Orthorhombic BaAgSnSb from first principles

BaAgSnSb was modelled from BaCuSnSb (Cmcm; itself a constructed crystal) by replacing Cu by Ag.

Our DFT code relaxed the cell in r2SCAN, with our DFT code's soft PAW datasets, plane waves to 500 eV, Gaussian smearing of 0.1 eV. A copy was also relaxed with PBEsol (our DFT code) and the machine-learned potential MACE-MPA-0.

Computing times, on virtual CPUs of a shared AMD EPYC server
Method | k-points | One run
r2SCAN (our DFT code) | 7×7×7 | 2.1 min on 1 CPU
PBEsol (our DFT code) | 7×7×7 | 79 s on 1 CPU
rMS-RPBEl (VASP) | 7×7×7 | not given
r2SCAN (our DFT code, second run) | 7×7×7 | 2.1 min on 2 CPUs
HSE06 (our DFT code) | 6×6×6 | 1.7 min on 8 CPUs
MACE-MPA-0 | n/a | under 1 s on 1 CPU
One run is the wall time to compute the 8-atom cell from scratch, at fixed geometry with those k-points, plus any analysis of its bands, orbitals and charges, which differs between methods.

r2SCAN: This metal's phonons change too much with the k-mesh or smearing to give. The density of states is a broadened average over interpolated bands, and can be 20% or more from the value at the Fermi level itself.

data_BaAgSnSb
_symmetry_space_group_name_H-M 'Cmcm'
_symmetry_Int_Tables_number 63
_cell_length_a 4.881
_cell_length_b 19.815
_cell_length_c 4.986
_cell_angle_alpha 90
_cell_angle_beta 90
_cell_angle_gamma 90
loop_
_atom_site_label
_atom_site_fract_x
_atom_site_fract_y
_atom_site_fract_z
Ag1 0 0.3225 0.25
Sn1 0 0.7489 0.25
Sb1 0 0.4631 0.25
Ba1 0 0.1031 0.25

At 0 K, r2SCAN finds it unstable, with imaginary vibration at the zone centre (down to 30i cm⁻¹), though local-orbital PBEsol in the program CP2K finds no imaginary vibration at the zone centre.

Property | Method and value
Formation energy (eV/atom) | r2SCAN gives −0.611, PBEsol gives −0.580, MACE-MPA-0 gives −0.540
Volume per atom (Å³) | r2SCAN gives 30.14, PBEsol gives 28.89, MACE-MPA-0 gives 30.86
Bulk modulus (GPa) | PBEsol gives 51, MACE-MPA-0 gives 39
Density of states at E_F (states/eV per atom) | r2SCAN gives 0.33, PBEsol gives 0.37

It has no band gap in r2SCAN. It has none in HSE06 either.